Relaxed structures from a DFT study of these cases:
- tetrakis(dimethylamido)hafnium adsorbed on a full inhibitor layer of acetic acid (bound by AcOH + OH* → C2H3O2* + H2O; 3.4 per nm²) on amorphous WO3 with 4.1 OH per nm² (a model of tungsten's native oxide)
- the reaction O-H* + Hf(NMe2)4 → O-Hf(NMe2)3* + HNMe2 (Hf(NMe2)4 = tetrakis(dimethylamido)hafnium) at a full inhibitor layer of acetic acid (bound by AcOH + OH* → C2H3O2* + H2O; 3.4 per nm²) on amorphous WO3 with 4.1 OH per nm² (a model of tungsten's native oxide)
- the reaction [C2H3O2]* + Hf(NMe2)4 → NMe2* + [C2H3O2]Hf(NMe2)3 (Hf(NMe2)4 = tetrakis(dimethylamido)hafnium) at a full inhibitor layer of acetic acid (bound by AcOH + OH* → C2H3O2* + H2O; 3.4 per nm²) on amorphous WO3 with 4.1 OH per nm² (a model of tungsten's native oxide)
- tetrakis(dimethylamido)hafnium adsorbed on a full inhibitor layer of acetic acid (bound by AcOH + OH* → C2H3O2* + H2O; 3.4 per nm²), less one molecule per cell, on amorphous WO3 with 4.1 OH per nm² (a model of tungsten's native oxide)
- the reaction O-H* + Hf(NMe2)4 → O-Hf(NMe2)3* + HNMe2 (Hf(NMe2)4 = tetrakis(dimethylamido)hafnium) at a full inhibitor layer of acetic acid (bound by AcOH + OH* → C2H3O2* + H2O; 3.4 per nm²), less one molecule per cell, on amorphous WO3 with 4.1 OH per nm² (a model of tungsten's native oxide)
- the reaction Hf(NMe2)4 → HfC8H24N4(H2)* (in which the surface's O-H bond parts, with what it took from the surface in brackets; Hf(NMe2)4 = tetrakis(dimethylamido)hafnium) at a full inhibitor layer of acetic acid (bound by AcOH + OH* → C2H3O2* + H2O; 3.4 per nm²), less one molecule per cell, on amorphous WO3 with 4.1 OH per nm² (a model of tungsten's native oxide)
- the reaction [C2H3O2]* + Hf(NMe2)4 → NMe2* + [C2H3O2]Hf(NMe2)3 (Hf(NMe2)4 = tetrakis(dimethylamido)hafnium) at a full inhibitor layer of acetic acid (bound by AcOH + OH* → C2H3O2* + H2O; 3.4 per nm²), less one molecule per cell, on amorphous WO3 with 4.1 OH per nm² (a model of tungsten's native oxide)

They can include metastable forms and reference structures, such as a clean host or a free molecule. Learned potentials proposed many of the starting structures, and made any amorphous part.

A slab (C8H14O79W24), relaxed in r2SCAN+rVV10 with the first 41 atoms held:
125
Lattice="13 0 0 -6.5 11.2583 0 0 0 27.5" pbc="T T F"
O 9.265 6.312 6
O 4.03 7.802 6.834
O 5.083 1.396 6.901
O 6.802 7.093 6.995
W 8.525 6.497 7.505
O 9.619 2.319 7.848
W 5.19 7.299 7.954
O -4.59 11.031 8.09
O 8.461 4.839 8.161
O -3.351 7.589 8.39
W 5.209 1.922 8.495
O -0.436 8.037 8.541
O 4.078 3.421 8.591
O 6.772 2.964 8.651
O 0 2.267 8.779
O 4.562 5.848 8.786
O 1.914 5.646 9.039
W 8.707 3.062 9.056
O 5.324 8.605 9.173
O 6.236 0.538 9.312
O -2.498 9.727 9.434
O 3.776 1.086 9.534
O 7.17 6.813 9.628
W -1.751 8.041 9.59
W 3.143 4.679 9.686
W -3.952 10.958 9.659
O -5.116 9.355 10.006
O -2.032 6.262 10.066
O 8.383 1.628 10.191
O 9.856 3.882 10.182
O 2.038 3.284 10.321
W 0.402 2.379 10.407
O 1.269 0.734 10.642
W 6.707 8.163 10.662
O -0.513 4.042 10.75
W 7.045 0.512 11.014
O 11.819 1.503 11.228
O 2.555 7.682 11.188
O 1.342 10.29 11.179
O 3.686 5.254 11.291
O -0.996 8.367 11.286
O 5.7 9.826 11.311
W -1.933 4.949 11.435
O 5.273 7.309 11.643
O 5.381 0.163 11.747
O -3.488 10.376 11.768
O 9.264 5.745 12.023
O 7.784 7.898 12.191
W 5.115 11.227 12.21
O -1.003 6.101 12.445
W 3.575 7.038 12.381
O 3.227 1.685 12.52
O 7.232 1.689 12.498
O 3.462 10.968 12.68
O 10.602 3.736 12.778
W 3.866 0.169 12.926
O 0.594 2.744 12.861
W -0.729 8.154 13.161
O 0.994 8.683 13.273
W 8.75 6.802 13.376
O 2.308 6.002 13.48
O -2.68 7.663 13.469
O 3.564 8.424 13.593
O -1.363 9.686 13.663
O 6.077 11.215 13.681
O 4.618 5.806 14.004
O 7.203 5.952 13.984
O 5.267 0.97 14.197
W 6.799 1.882 14.33
O 8.665 2.806 14.424
O 6.15 3.5 14.352
W 2.318 9.741 14.429
O 1.389 11.251 14.351
O 2.66 3.417 14.461
O -3.76 10.949 14.481
W 0.735 3.147 14.553
O 9.642 5.402 14.598
W 10.191 3.669 14.65
O 10.939 1.777 14.759
O -0.859 4.032 14.787
O -0.427 7.173 14.83
O -4.721 8.19 14.911
W 3.076 5.167 14.995
W 6.077 5.477 15.431
O 3.882 10.446 15.35
O 0.452 1.68 15.514
W -4.706 9.845 15.587
W 11.707 0.427 15.696
O 1.273 4.715 15.743
O 1.658 9.01 15.808
O 4.481 4.584 16.081
C -0.726 7.151 16.106
O 6.608 10.358 16.051
O 7.039 1.651 16.211
H 0.603 5.41 16.187
O 2.88 6.64 16.185
O 5.917 6.983 16.202
H -1.565 9.109 16.158
H -2.687 7.746 16.384
O 7.337 4.684 16.471
O 10.188 3.641 16.585
C -1.693 8.134 16.622
O -0.234 6.288 16.837
O -0.395 11.023 16.98
C 6.911 0.643 17.118
H 8.105 4.938 17.1
O -3.886 9.789 17.068
O 11.369 0.878 17.301
H 4.064 8.479 17.468
C 2.922 6.676 17.561
C 10.209 4.331 17.713
H -1.613 8.224 17.701
H 8.889 0.726 17.878
O 9.319 5.132 17.972
H 2.407 8.664 18.038
H -0.718 4.159 18.111
C 3.29 8.024 18.085
O 2.681 5.701 18.213
C 7.866 0.803 18.255
C -1.666 4.008 18.628
H 7.759 1.802 18.682
H 11.276 2.946 18.88
H 7.686 0.044 19.01
H 3.616 7.924 19.116
H -1.71 4.625 19.519

A slab (C16H38HfN4O79W24), relaxed in r2SCAN+rVV10 with the first 41 atoms held:
162
Lattice="13 0 0 -6.5 11.2583 0 0 0 30" pbc="T T F"
O 9.265 6.312 6
O 4.03 7.802 6.834
O 5.083 1.396 6.901
O 6.802 7.093 6.995
W 8.525 6.497 7.505
O 9.619 2.319 7.848
W 5.19 7.299 7.954
O -4.59 11.031 8.09
O 8.461 4.839 8.161
O -3.351 7.589 8.39
W 5.209 1.922 8.495
O -0.436 8.037 8.541
O 4.078 3.421 8.591
O 6.772 2.964 8.651
O 0 2.267 8.779
O 4.562 5.848 8.786
O 1.914 5.646 9.039
W 8.707 3.062 9.056
O 5.324 8.605 9.173
O 6.236 0.538 9.312
O -2.498 9.727 9.434
O 3.776 1.086 9.534
O 7.17 6.813 9.628
W -1.751 8.041 9.59
W 3.143 4.679 9.686
W -3.952 10.958 9.659
O -5.116 9.355 10.006
O -2.032 6.262 10.066
O 8.383 1.628 10.191
O 9.856 3.882 10.182
O 2.038 3.284 10.321
W 0.402 2.379 10.408
O 1.269 0.734 10.642
W 6.707 8.163 10.662
O -0.513 4.042 10.75
W 7.045 0.512 11.014
O 11.819 1.503 11.228
O 2.555 7.682 11.188
O 1.342 10.29 11.179
O 3.686 5.254 11.291
O -0.996 8.367 11.286
O 5.705 9.835 11.321
W -1.943 4.947 11.421
O 5.28 7.315 11.64
O 5.383 0.163 11.721
O -3.489 10.396 11.754
O 9.237 5.723 12.024
O 7.782 7.916 12.196
W 5.128 11.236 12.22
O 3.239 1.738 12.421
W 3.563 7.034 12.394
O 7.234 1.7 12.488
O -1.025 6.079 12.46
O 3.477 10.993 12.702
O 10.543 3.697 12.759
W 3.865 0.232 12.876
O 0.625 2.878 12.858
W -0.772 8.139 13.185
O 2.297 5.997 13.416
W 8.715 6.797 13.362
O -2.71 7.661 13.431
O 0.946 8.62 13.4
O 3.55 8.453 13.589
O -1.397 9.692 13.631
O 6.11 11.256 13.684
O 4.594 5.813 13.998
O 7.21 5.995 14.045
O 5.262 0.989 14.13
W 6.809 1.925 14.314
O 6.144 3.527 14.276
O -3.781 11.052 14.426
O 1.386 11.238 14.368
O 8.644 2.76 14.522
O 2.748 3.361 14.466
W 2.365 9.76 14.47
W 0.79 3.247 14.559
W 10.202 3.683 14.612
O 9.629 5.388 14.593
O 10.933 1.785 14.787
O -0.917 3.997 14.79
O -4.658 8.245 14.924
W 3.078 5.141 14.969
O -0.694 7.165 14.953
O 3.935 10.485 15.357
O 0.479 1.757 15.512
O 1.254 4.871 15.536
W 6.103 5.454 15.532
W -4.664 9.915 15.539
W 11.772 0.469 15.686
O 1.769 9.047 15.888
H -1.551 9.389 15.912
O 6.653 10.368 16.038
O 4.458 4.578 16.115
O 2.997 6.709 16.139
H 4.129 1.349 16.238
O 6.742 1.625 16.208
C -1.007 7.344 16.197
O 5.925 6.978 16.302
O 7.291 4.672 16.533
O 10.2 3.692 16.608
C -1.118 8.746 16.675
H -0.103 9.113 16.833
O -1.169 6.365 16.966
O -3.793 9.953 17.003
H 4.263 8.658 17.112
C 6.025 0.996 17.161
C 4.595 1.439 17.221
H 8.944 1.468 17.168
H -3.545 7.613 17.205
O 11.513 0.909 17.315
H -0.144 3.519 17.355
C 3.126 6.866 17.445
H 4.571 2.504 17.47
H -1.673 8.816 17.602
H 8.917 5.431 17.706
H 7.767 7.469 17.726
C 10.028 3.21 17.782
O 6.541 0.207 17.912
C 3.666 8.192 17.888
H 4.053 0.851 17.955
C 9.038 2.135 18.017
C -4.19 7.393 18.048
H 8.07 2.634 18.134
H 1.451 3.17 18.065
H 2.825 8.848 18.125
O 2.808 5.991 18.236
C 0.418 3.458 18.282
H 1.002 5.371 18.366
N 9.109 6.027 18.517
O 10.626 3.745 18.741
H 0.798 7.598 18.733
H 4.254 8.04 18.791
H -3.998 8.114 18.84
H 9.28 1.585 18.922
H -0.047 2.713 18.923
N 0.399 4.779 18.95
H 7.112 5.709 19.136
Hf -1.649 5.799 19.126
H 0.203 9.232 19.059
C 8.123 5.62 19.542
C 0.248 8.21 19.452
N -1.078 7.666 19.701
H 8.304 4.591 19.842
H -2.135 9.484 19.894
H 2.114 4.328 20.105
C 1.096 4.694 20.252
H 8.23 6.263 20.416
H 0.84 8.24 20.381
C -1.869 8.594 20.484
H 1.144 5.682 20.708
H 9.964 3.471 20.832
H -2.792 8.124 20.834
H 0.541 4.024 20.906
N -1.944 5.267 21.096
H -1.321 8.948 21.369
C 10.379 4.087 21.622
H -0.795 6.83 21.93
H -1.925 3.466 22.205
C -1.394 5.979 22.242
H 9.569 4.378 22.308
H -0.755 5.312 22.838
H -2.189 6.335 22.914

A slab (C8H14O79W24), relaxed in r2SCAN+rVV10 with the first 41 atoms held:
125
Lattice="13 0 0 -6.5 11.2583 0 0 0 27.5" pbc="T T F"
O 9.265 6.312 6
O 4.03 7.802 6.834
O 5.083 1.396 6.901
O 6.802 7.093 6.995
W 8.525 6.497 7.505
O 9.619 2.319 7.848
W 5.19 7.299 7.954
O -4.59 11.031 8.09
O 8.461 4.839 8.161
O -3.351 7.589 8.39
W 5.209 1.922 8.495
O -0.436 8.037 8.541
O 4.078 3.421 8.591
O 6.772 2.964 8.651
O 0 2.267 8.779
O 4.562 5.848 8.786
O 1.914 5.646 9.039
W 8.707 3.062 9.056
O 5.324 8.605 9.173
O 6.236 0.538 9.312
O -2.498 9.727 9.434
O 3.776 1.086 9.534
O 7.17 6.813 9.628
W -1.751 8.041 9.59
W 3.143 4.679 9.686
W -3.952 10.958 9.659
O -5.116 9.355 10.006
O -2.032 6.262 10.066
O 8.383 1.628 10.191
O 9.856 3.882 10.182
O 2.038 3.284 10.321
W 0.402 2.379 10.407
O 1.269 0.734 10.642
W 6.707 8.163 10.662
O -0.513 4.042 10.75
W 7.045 0.512 11.014
O 11.819 1.503 11.228
O 2.555 7.682 11.188
O 1.342 10.29 11.179
O 3.686 5.254 11.291
O -0.996 8.367 11.286
O 5.7 9.826 11.311
W -1.933 4.95 11.435
O 5.273 7.309 11.643
O 5.381 0.163 11.747
O -3.488 10.376 11.768
O 9.264 5.745 12.023
O 7.784 7.897 12.191
W 5.116 11.227 12.211
O -1.003 6.101 12.445
W 3.575 7.038 12.381
O 3.227 1.685 12.52
O 7.231 1.689 12.498
O 3.463 10.969 12.682
O 10.603 3.734 12.777
W 3.865 0.169 12.926
O 0.594 2.746 12.862
W -0.729 8.154 13.161
O 0.994 8.684 13.273
W 8.75 6.801 13.376
O 2.309 6.003 13.481
O -2.68 7.663 13.47
O 3.565 8.425 13.593
O -1.364 9.686 13.662
O 6.079 11.214 13.681
O 4.619 5.806 14.005
O 7.203 5.952 13.985
O 5.266 0.97 14.198
W 6.799 1.881 14.33
O 8.665 2.803 14.42
O 6.151 3.499 14.354
W 2.319 9.742 14.429
O 1.388 11.251 14.353
O 2.66 3.417 14.463
O -3.761 10.949 14.481
W 0.735 3.148 14.554
W 10.19 3.666 14.647
O 9.642 5.399 14.597
O 10.94 1.776 14.756
O -0.86 4.031 14.789
O -0.426 7.173 14.83
O -4.721 8.191 14.911
W 3.077 5.167 14.996
W 6.078 5.477 15.433
O 3.882 10.447 15.352
O 0.452 1.681 15.515
W -4.706 9.846 15.587
W 11.707 0.428 15.698
O 1.272 4.717 15.743
O 1.66 9.007 15.806
O 4.483 4.584 16.082
C -0.724 7.153 16.106
O 6.607 10.359 16.054
O 7.041 1.655 16.212
H 0.6 5.411 16.188
O 2.882 6.639 16.187
O 5.917 6.983 16.202
H -1.564 9.111 16.152
H -2.683 7.748 16.4
O 7.343 4.689 16.473
O 10.18 3.637 16.581
C -1.687 8.14 16.624
O -0.236 6.287 16.836
O -0.362 11.015 16.987
C 6.92 0.655 17.128
H 8.113 4.953 17.092
O -3.885 9.79 17.067
O 11.368 0.884 17.301
H 4.057 8.485 17.465
C 2.924 6.677 17.562
C 10.23 4.355 17.692
H -1.596 8.238 17.702
H 8.882 0.791 17.921
O 9.349 5.165 17.949
H -0.701 4.014 18.033
H 2.403 8.662 18.044
C 3.289 8.027 18.085
O 2.687 5.701 18.215
C 7.851 0.853 18.28
C -1.634 4.039 18.595
H 7.715 1.855 18.69
H 7.673 0.1 19.042
H 11.208 3.033 18.991
H 3.622 7.927 19.115
H -1.576 4.762 19.403

A slab (C16H38HfN4O79W24), relaxed in r2SCAN+rVV10 with the first 41 atoms held:
162
Lattice="13 0 0 -6.5 11.2583 0 0 0 30" pbc="T T F"
O 9.265 6.312 6
O 4.03 7.802 6.834
O 5.083 1.396 6.901
O 6.802 7.093 6.995
W 8.525 6.497 7.505
O 9.619 2.319 7.848
W 5.19 7.299 7.954
O -4.59 11.031 8.09
O 8.461 4.839 8.161
O -3.351 7.589 8.39
W 5.209 1.922 8.495
O -0.436 8.037 8.541
O 4.078 3.421 8.591
O 6.772 2.964 8.651
O 0 2.267 8.779
O 4.562 5.848 8.786
O 1.914 5.646 9.039
W 8.707 3.062 9.056
O 5.324 8.605 9.173
O 6.236 0.538 9.312
O -2.498 9.727 9.434
O 3.776 1.086 9.534
O 7.17 6.813 9.628
W -1.751 8.041 9.59
W 3.143 4.679 9.686
W -3.952 10.958 9.659
O -5.116 9.355 10.006
O -2.032 6.262 10.066
O 8.383 1.628 10.191
O 9.856 3.882 10.182
O 2.038 3.284 10.321
W 0.402 2.379 10.408
O 1.269 0.734 10.642
W 6.707 8.163 10.662
O -0.513 4.042 10.75
W 7.045 0.512 11.014
O 11.819 1.503 11.228
O 2.555 7.682 11.188
O 1.342 10.29 11.179
O 3.686 5.254 11.291
O -0.996 8.367 11.286
O 5.692 9.819 11.282
W -1.939 4.934 11.436
O 5.268 7.297 11.638
O 5.395 0.145 11.755
O -3.486 10.374 11.786
O 9.22 5.725 12.062
O 7.748 7.885 12.225
W 5.122 11.224 12.18
O -1.021 6.107 12.442
W 3.57 7.026 12.375
O 3.253 1.683 12.519
O 7.207 1.751 12.464
O 3.466 10.972 12.65
O 0.651 2.727 12.787
O 10.612 3.737 12.782
W 3.883 0.165 12.93
W -0.73 8.139 13.148
O 0.996 8.662 13.246
W 8.735 6.8 13.404
O 2.329 6.029 13.519
O -2.702 7.67 13.456
O 3.587 8.449 13.557
O 6.104 11.218 13.636
O -1.355 9.671 13.672
O 7.894 0.006 14.229
O 5.299 0.978 14.188
O 4.634 5.9 14.168
O 7.236 6.019 14.214
W 6.82 1.903 14.301
W 2.338 9.767 14.334
O 8.681 2.85 14.416
O 2.716 3.491 14.367
O 6.125 3.513 14.38
W 0.784 3.16 14.476
O -3.693 10.978 14.522
O 9.7 5.423 14.62
O 10.98 1.797 14.695
W 10.218 3.694 14.677
O -0.786 4.049 14.695
O -0.421 7.142 14.81
W 3.131 5.175 15.032
O -4.661 8.221 14.975
O 3.899 10.479 15.289
O 0.506 1.695 15.438
W 11.736 0.438 15.617
W 6.201 5.314 15.647
W -4.645 9.878 15.622
O 1.706 9.08 15.75
O 1.324 4.627 15.823
O 6.648 10.381 15.968
C -0.79 7.081 16.063
H -1.5 9.097 16.138
O 7.126 1.544 16.151
O 4.45 4.525 16.151
H 0.603 5.276 16.177
O 2.686 6.658 16.312
H -2.711 7.807 16.292
O 7.414 4.43 16.471
O 10.315 3.64 16.565
C -1.705 8.122 16.573
O -0.392 6.163 16.781
O 6.025 6.656 16.777
O -0.488 11.015 16.915
C 6.976 0.472 16.981
O -3.896 9.838 17.148
O 11.429 0.884 17.234
H 2.437 11.092 17.414
H -0.323 3.279 17.467
H 8.469 6.867 17.454
C 2.791 6.932 17.572
H 1.112 8.289 17.616
H -1.658 8.187 17.656
H 5.257 8.936 17.661
C 8.112 0.325 17.938
C 10.569 3.469 17.875
H 5.733 2.286 18.151
O 3.761 6.558 18.246
H 8.477 1.296 18.27
C -0.995 3.541 18.279
C 1.713 7.682 18.279
H 6.461 10.038 18.345
H 3.58 3.245 18.431
H -3.171 6.266 18.435
H 7.203 3.167 18.547
H 7.973 4.848 18.549
C 8.81 6.669 18.468
H -0.785 4.571 18.576
C 5.663 9.327 18.597
O 9.655 3.33 18.65
H 1.072 6.936 18.757
H 1.309 10.961 18.777
C 6.191 2.962 18.886
N 5.394 4.152 19.031
H -4.195 7.605 19.023
H -0.84 2.882 19.129
N 7.9 5.701 19.107
Hf 5.654 6.246 19.094
H 2.172 8.282 19.063
H 4.874 9.918 19.095
C 4.026 3.733 19.311
N 6.141 8.263 19.449
H 3.392 4.574 19.594
H 6.25 2.397 19.833
H 3.993 3.006 20.137
H -5.268 9.366 20.298
H 9.413 5.066 20.453
C 8.363 5.364 20.468
C 6.815 8.829 20.592
H 7.771 4.537 20.856
H 4.196 8.112 21.016
N 5.03 6.183 21.069
H 8.236 6.229 21.118
H 6.182 9.563 21.115
H 7.08 8.054 21.314
H 5.621 4.222 21.529
C 4.29 7.262 21.692
C 5.105 5.065 21.984
H 3.279 6.93 21.977
H 4.103 4.722 22.29
H 4.777 7.615 22.615
H 5.636 5.345 22.907

A slab (C14H31HfN3O79W24), relaxed in r2SCAN+rVV10 with the first 41 atoms held:
152
Lattice="13 0 0 -6.5 11.2583 0 0 0 30" pbc="T T F"
O 9.265 6.312 6
O 4.03 7.802 6.834
O 5.083 1.396 6.901
O 6.802 7.093 6.995
W 8.525 6.497 7.505
O 9.619 2.319 7.848
W 5.19 7.299 7.954
O -4.59 11.031 8.09
O 8.461 4.839 8.161
O -3.351 7.589 8.39
W 5.209 1.922 8.495
O -0.436 8.037 8.541
O 4.078 3.421 8.591
O 6.772 2.964 8.651
O 0 2.267 8.779
O 4.562 5.848 8.786
O 1.914 5.646 9.039
W 8.707 3.062 9.056
O 5.324 8.605 9.173
O 6.236 0.538 9.312
O -2.498 9.727 9.434
O 3.776 1.086 9.534
O 7.17 6.813 9.628
W -1.751 8.041 9.59
W 3.143 4.679 9.686
W -3.952 10.958 9.659
O -5.116 9.355 10.006
O -2.032 6.262 10.066
O 8.383 1.628 10.191
O 9.856 3.882 10.182
O 2.038 3.284 10.321
W 0.402 2.379 10.408
O 1.269 0.734 10.642
W 6.707 8.163 10.662
O -0.513 4.042 10.75
W 7.045 0.512 11.014
O 11.819 1.503 11.228
O 2.555 7.682 11.188
O 1.342 10.29 11.179
O 3.686 5.254 11.291
O -0.996 8.367 11.286
O 5.688 9.829 11.308
W -1.933 4.939 11.45
O 5.267 7.302 11.638
O 5.381 0.173 11.74
O -3.489 10.389 11.768
O 9.245 5.743 12.028
O 7.76 7.893 12.201
W 5.125 11.233 12.211
W 3.574 7.032 12.377
O 3.242 1.707 12.515
O 7.251 1.679 12.498
O -1.007 6.11 12.457
O 3.468 10.985 12.695
O 0.594 2.74 12.833
O 10.612 3.75 12.798
W 3.872 0.185 12.914
W -0.727 8.164 13.155
O 0.998 8.693 13.279
W 8.753 6.807 13.376
O -2.696 7.689 13.437
O 2.297 6.055 13.527
O 3.596 8.455 13.555
O -1.363 9.703 13.643
O 6.107 11.21 13.672
O 4.604 5.861 14.061
O 7.223 5.965 14.066
O 5.29 0.974 14.192
W 6.819 1.893 14.321
O 6.141 3.517 14.272
O 8.668 2.826 14.431
O 2.657 3.476 14.392
W 2.368 9.761 14.385
O 1.399 11.254 14.369
W 0.732 3.178 14.516
O -3.75 10.968 14.463
O 9.658 5.426 14.601
O 10.973 1.795 14.739
W 10.189 3.7 14.707
O -0.837 4.069 14.76
O -0.512 7.256 14.868
O -4.724 8.206 14.903
W 3.115 5.17 15.002
O 3.931 10.461 15.327
O 0.481 1.714 15.49
W 6.183 5.302 15.484
W -4.653 9.851 15.583
W 11.747 0.449 15.67
O 1.288 4.703 15.792
O 1.785 8.985 15.779
O 4.486 4.484 16.044
H -1.112 9.472 16.029
O 6.679 10.404 16.079
O 6.997 1.669 16.192
H 0.621 5.382 16.172
C -0.52 7.397 16.173
O 2.847 6.561 16.369
O 7.308 4.459 16.453
O 6.003 6.77 16.507
O 10.218 3.655 16.58
C -0.933 8.695 16.766
O -0.192 6.445 16.881
O -3.744 9.771 17.011
C 6.651 0.814 17.2
O 11.404 0.893 17.279
O 5.508 0.494 17.367
H -3.327 7.121 17.379
H -1.836 8.55 17.357
H -0.152 9.023 17.448
H 2.049 11.146 17.377
C 3.141 6.684 17.65
H -0.458 3.258 17.66
H 8.666 5.695 17.657
C 10.433 3.472 17.916
H 2.347 8.63 17.911
C 7.829 0.405 18.017
H 5.371 9.343 17.959
C 9.116 6.563 18.146
O 4.033 6.026 18.18
C -1.163 3.741 18.336
H -0.985 4.817 18.284
H 8.334 1.296 18.395
H 1.293 7.329 18.421
C 2.332 7.667 18.418
H 5.148 3.843 18.538
O 9.52 3.177 18.633
Hf 6.17 6.759 18.64
N 8.11 7.383 18.789
H 1.015 11.018 18.835
H -3.155 6.186 18.88
C 5.218 9.492 19.036
H 6.646 3.083 19.099
H -3.582 9.002 19.169
H 4.201 9.892 19.165
H 5.92 10.279 19.348
H -1.017 3.384 19.352
C 5.837 3.772 19.38
H 2.727 7.743 19.427
N 6.378 5.07 19.737
C -4.301 8.354 19.683
N 5.417 8.251 19.757
H -5.073 8.984 20.123
H 5.294 3.323 20.224
H -3.76 7.851 20.501
H 8.159 4.309 20.585
C 7.315 4.964 20.839
H 7.713 5.945 21.106
C 5.18 8.374 21.175
H 4.145 8.682 21.388
H 5.838 9.127 21.633
H 6.824 4.545 21.729
H 5.356 7.419 21.673

A slab (C8H14O79W24), relaxed in r2SCAN+rVV10 with the first 41 atoms held:
125
Lattice="13 0 0 -6.5 11.2583 0 0 0 27.5" pbc="T T F"
O 9.265 6.312 6
O 4.03 7.802 6.834
O 5.083 1.396 6.901
O 6.802 7.093 6.995
W 8.525 6.497 7.505
O 9.619 2.319 7.848
W 5.19 7.299 7.954
O -4.59 11.031 8.09
O 8.461 4.839 8.161
O -3.351 7.589 8.39
W 5.209 1.922 8.495
O -0.436 8.037 8.541
O 4.078 3.421 8.591
O 6.772 2.964 8.651
O 0 2.267 8.779
O 4.562 5.848 8.786
O 1.914 5.646 9.039
W 8.707 3.062 9.056
O 5.324 8.605 9.173
O 6.236 0.538 9.312
O -2.498 9.727 9.434
O 3.776 1.086 9.534
O 7.17 6.813 9.628
W -1.751 8.041 9.59
W 3.143 4.679 9.686
W -3.952 10.958 9.659
O -5.116 9.355 10.006
O -2.032 6.262 10.066
O 8.383 1.628 10.191
O 9.856 3.882 10.182
O 2.038 3.284 10.321
W 0.402 2.379 10.407
O 1.269 0.734 10.642
W 6.707 8.163 10.662
O -0.513 4.042 10.75
W 7.045 0.512 11.014
O 11.819 1.503 11.228
O 2.555 7.682 11.188
O 1.342 10.29 11.179
O 3.686 5.254 11.291
O -0.996 8.367 11.286
O 5.699 9.826 11.311
W -1.933 4.949 11.435
O 5.273 7.309 11.643
O 5.381 0.163 11.747
O -3.488 10.376 11.769
O 9.264 5.745 12.024
O 7.784 7.898 12.192
W 5.114 11.227 12.21
O -1.003 6.102 12.445
W 3.575 7.038 12.381
O 3.227 1.685 12.521
O 7.233 1.688 12.499
O 3.461 10.97 12.68
O 10.602 3.736 12.78
W 3.866 0.169 12.926
O 0.593 2.745 12.863
W -0.729 8.154 13.16
O 0.994 8.685 13.272
W 8.749 6.802 13.376
O 2.307 6.003 13.479
O -2.68 7.663 13.469
O 3.564 8.425 13.592
O -1.364 9.687 13.662
O 6.075 11.216 13.681
O 4.617 5.806 14.003
O 7.203 5.952 13.984
O 5.267 0.969 14.199
W 6.799 1.882 14.33
O 6.148 3.499 14.348
O 8.664 2.808 14.423
W 2.318 9.742 14.429
O 1.389 11.253 14.356
O 2.658 3.417 14.462
O -3.761 10.949 14.481
W 0.734 3.147 14.555
O 9.642 5.402 14.6
W 10.191 3.67 14.651
O 10.937 1.777 14.761
O -0.86 4.032 14.789
O -0.427 7.174 14.83
O -4.72 8.19 14.912
W 3.074 5.168 14.995
W 6.076 5.476 15.43
O 3.882 10.445 15.35
O 0.451 1.68 15.516
W -4.706 9.845 15.588
W 11.706 0.427 15.697
O 1.272 4.716 15.744
O 1.659 9.007 15.805
O 4.479 4.584 16.08
C -0.721 7.157 16.107
O 6.608 10.358 16.051
O 7.039 1.661 16.213
H 0.602 5.412 16.188
O 2.881 6.641 16.184
O 5.916 6.982 16.202
H -1.556 9.117 16.154
H -2.677 7.758 16.4
O 7.333 4.682 16.471
O 10.186 3.64 16.587
C -1.681 8.146 16.626
O -0.231 6.292 16.837
O -0.343 11.015 16.996
C 6.926 0.667 17.134
H 8.099 4.927 17.107
O -3.885 9.791 17.069
O 11.367 0.876 17.303
H 4.068 8.482 17.454
C 2.923 6.682 17.559
C 10.199 4.319 17.721
H -1.59 8.244 17.703
H 8.883 0.854 17.934
O 9.301 5.111 17.986
H 2.417 8.672 18.041
H -0.729 4.199 18.129
C 3.299 8.03 18.078
O 2.677 5.71 18.215
C 7.849 0.884 18.289
C -1.675 3.999 18.635
H 7.682 1.88 18.704
H 11.3 2.929 18.852
H 7.69 0.124 19.048
H 3.636 7.93 19.107
H -1.743 4.587 19.544
